Relaxed structures from a DFT study of SH adsorbed on bare Cu(111)

They can include metastable forms and reference structures, such as a clean host or a free molecule. Learned potentials proposed many of the starting structures, and made any amorphous part.

A slab (64 Cu, 1 H and 1 S atoms), relaxed in rev-vdW-DF2 with the first 32 atoms held:
66
Lattice="10.204 0 0 -5.102 8.8369 0 0 0 23.3059" pbc="T T F"
Cu 0 1.473 5.066
Cu 2.551 1.473 5.066
Cu 5.102 1.473 5.066
Cu 7.653 1.473 5.066
Cu -1.276 3.682 5.066
Cu 1.276 3.682 5.066
Cu 3.826 3.682 5.066
Cu 6.378 3.682 5.066
Cu -2.551 5.891 5.066
Cu 0 5.891 5.066
Cu 2.551 5.891 5.066
Cu 5.102 5.891 5.066
Cu -3.826 8.1 5.066
Cu -1.276 8.1 5.066
Cu 1.276 8.1 5.066
Cu 3.826 8.1 5.066
Cu 1.276 0.737 7.15
Cu 3.826 0.737 7.15
Cu 6.378 0.737 7.15
Cu 8.928 0.737 7.15
Cu 0 2.946 7.15
Cu 2.551 2.946 7.15
Cu 5.102 2.946 7.15
Cu 7.653 2.946 7.15
Cu -1.276 5.155 7.15
Cu 1.276 5.155 7.15
Cu 3.826 5.155 7.15
Cu 6.378 5.155 7.15
Cu -2.551 7.364 7.15
Cu 0 7.364 7.15
Cu 2.552 7.364 7.15
Cu 5.102 7.364 7.15
Cu 2.519 0.018 9.206
Cu 5.087 0.007 9.233
Cu 7.608 0.012 9.238
Cu 10.171 0.02 9.207
Cu 1.242 2.228 9.207
Cu 3.794 2.225 9.208
Cu 6.348 2.227 9.217
Cu 8.9 2.225 9.206
Cu 2.515 4.441 9.217
Cu 5.073 4.435 9.216
Cu 7.623 4.435 9.217
Cu -0.032 4.451 9.238
Cu -1.29 6.637 9.233
Cu 1.239 6.649 9.231
Cu 3.789 6.647 9.217
Cu 6.348 6.647 9.208
Cu -1.349 8.143 11.244
Cu -0.036 1.493 11.275
Cu 2.513 1.496 11.273
Cu 5.06 1.51 11.265
Cu 7.623 1.512 11.269
Cu -1.325 3.688 11.269
Cu 1.244 3.671 11.26
Cu 3.794 3.699 11.276
Cu 6.338 3.705 11.283
Cu -2.604 5.909 11.266
Cu 2.541 5.897 11.263
Cu 5.071 5.911 11.276
Cu -3.866 8.122 11.273
Cu 3.82 8.133 11.26
Cu -0.051 5.865 11.354
Cu 1.273 8.158 11.354
S 0.854 6.871 13.206
H 2.023 6.196 13.465

A slab (64 Cu, 1 H and 1 S atoms), relaxed in vdW-DF2 with the first 32 atoms held:
66
Lattice="10.6168 0 0 -5.3084 9.1944 0 0 0 24.2489" pbc="T T F"
Cu 0 1.533 5.271
Cu 2.655 1.533 5.271
Cu 5.308 1.533 5.271
Cu 7.963 1.533 5.271
Cu -1.327 3.831 5.271
Cu 1.327 3.831 5.271
Cu 3.981 3.831 5.271
Cu 6.636 3.831 5.271
Cu -2.655 6.13 5.271
Cu 0 6.13 5.271
Cu 2.655 6.13 5.271
Cu 5.308 6.13 5.271
Cu -3.981 8.428 5.271
Cu -1.327 8.428 5.271
Cu 1.327 8.428 5.271
Cu 3.981 8.428 5.271
Cu 1.327 0.766 7.439
Cu 3.981 0.766 7.439
Cu 6.636 0.766 7.439
Cu 9.289 0.766 7.439
Cu 0 3.065 7.439
Cu 2.655 3.065 7.439
Cu 5.308 3.065 7.439
Cu 7.963 3.065 7.439
Cu -1.327 5.363 7.439
Cu 1.327 5.363 7.439
Cu 3.981 5.363 7.439
Cu 6.636 5.363 7.439
Cu -2.655 7.662 7.439
Cu 0 7.662 7.439
Cu 2.655 7.662 7.439
Cu 5.308 7.662 7.439
Cu 2.623 0.018 9.56
Cu 10.59 0.019 9.572
Cu 1.297 2.312 9.572
Cu 3.959 2.307 9.576
Cu 6.618 2.31 9.586
Cu 9.27 2.31 9.573
Cu -0.022 4.644 9.635
Cu 2.627 4.602 9.572
Cu 5.291 4.607 9.585
Cu 7.944 4.607 9.586
Cu -1.323 6.898 9.613
Cu 1.298 6.912 9.624
Cu 3.963 6.916 9.572
Cu 6.617 6.911 9.576
Cu 0 9.19 9.613
Cu 2.603 9.19 9.635
Cu -0.022 1.545 11.737
Cu 2.624 1.555 11.734
Cu 5.283 1.564 11.718
Cu 7.952 1.564 11.731
Cu -1.36 3.825 11.731
Cu 1.323 3.809 11.721
Cu 3.973 3.829 11.741
Cu 6.614 3.843 11.746
Cu -2.695 6.136 11.718
Cu 2.71 6.097 11.667
Cu 5.306 6.138 11.741
Cu -4.016 8.443 11.734
Cu 3.998 8.443 11.721
Cu -1.432 8.489 11.668
Cu -0.033 6.075 11.877
Cu 1.358 8.484 11.877
S 0.658 7.282 13.802
H 1.791 6.628 14.164

A slab (64 Cu, 1 H and 1 S atoms), relaxed in RPBE with the first 32 atoms held:
66
Lattice="10.3882 0 0 -5.1941 8.9965 0 0 0 23.7268" pbc="T T F"
Cu 0 1.5 5.158
Cu 2.598 1.5 5.158
Cu 5.194 1.5 5.158
Cu 7.792 1.5 5.158
Cu -1.299 3.749 5.158
Cu 1.299 3.749 5.158
Cu 3.895 3.749 5.158
Cu 6.493 3.749 5.158
Cu -2.598 5.998 5.158
Cu 0 5.998 5.158
Cu 2.598 5.998 5.158
Cu 5.194 5.998 5.158
Cu -3.895 8.247 5.158
Cu -1.299 8.247 5.158
Cu 1.299 8.247 5.158
Cu 3.895 8.247 5.158
Cu 1.299 0.75 7.279
Cu 3.895 0.75 7.279
Cu 6.493 0.75 7.279
Cu 9.089 0.75 7.279
Cu 0 2.999 7.279
Cu 2.598 2.999 7.279
Cu 5.194 2.999 7.279
Cu 7.792 2.999 7.279
Cu -1.299 5.248 7.279
Cu 1.299 5.248 7.279
Cu 3.895 5.248 7.279
Cu 6.493 5.248 7.279
Cu -2.598 7.497 7.279
Cu 0 7.497 7.279
Cu 2.598 7.497 7.279
Cu 5.194 7.497 7.279
Cu 2.563 0.02 9.366
Cu 5.18 0.007 9.4
Cu 7.739 0.007 9.411
Cu 10.353 0.022 9.369
Cu 1.262 2.269 9.369
Cu 3.862 2.265 9.371
Cu 6.463 2.267 9.379
Cu 9.06 2.266 9.368
Cu -0.033 4.54 9.411
Cu 2.56 4.52 9.377
Cu 5.164 4.515 9.378
Cu 7.761 4.515 9.379
Cu -1.312 6.756 9.4
Cu 1.259 6.77 9.398
Cu 3.858 6.768 9.377
Cu 6.462 6.768 9.371
Cu 2.592 6 11.445
Cu -1.383 8.296 11.431
Cu -0.038 1.521 11.468
Cu 2.555 1.526 11.464
Cu 5.152 1.539 11.457
Cu 7.76 1.538 11.463
Cu 1.268 3.74 11.456
Cu -1.347 3.756 11.463
Cu 3.863 3.765 11.469
Cu 6.453 3.772 11.476
Cu -2.653 6.014 11.457
Cu 5.163 6.018 11.469
Cu -3.939 8.27 11.464
Cu 3.887 8.277 11.456
Cu -0.044 5.978 11.582
Cu 1.294 8.294 11.582
S 0.739 7.071 13.476
H 1.882 6.41 13.816

The free adsorbate (1 H and 1 S atoms, net moment 1 μB), relaxed in rev-vdW-DF2:
2
pbc="F F F"
S 0.668 0.116 -0.028
H -0.668 -0.116 0.028

The free adsorbate (1 H and 1 S atoms, net moment 1 μB), relaxed in vdW-DF2:
2
pbc="F F F"
S 0.665 0.116 -0.028
H -0.665 -0.116 0.028

The free adsorbate (1 H and 1 S atoms, net moment 1 μB), relaxed in RPBE:
2
pbc="F F F"
S 0.668 0.116 -0.028
H -0.668 -0.116 0.028
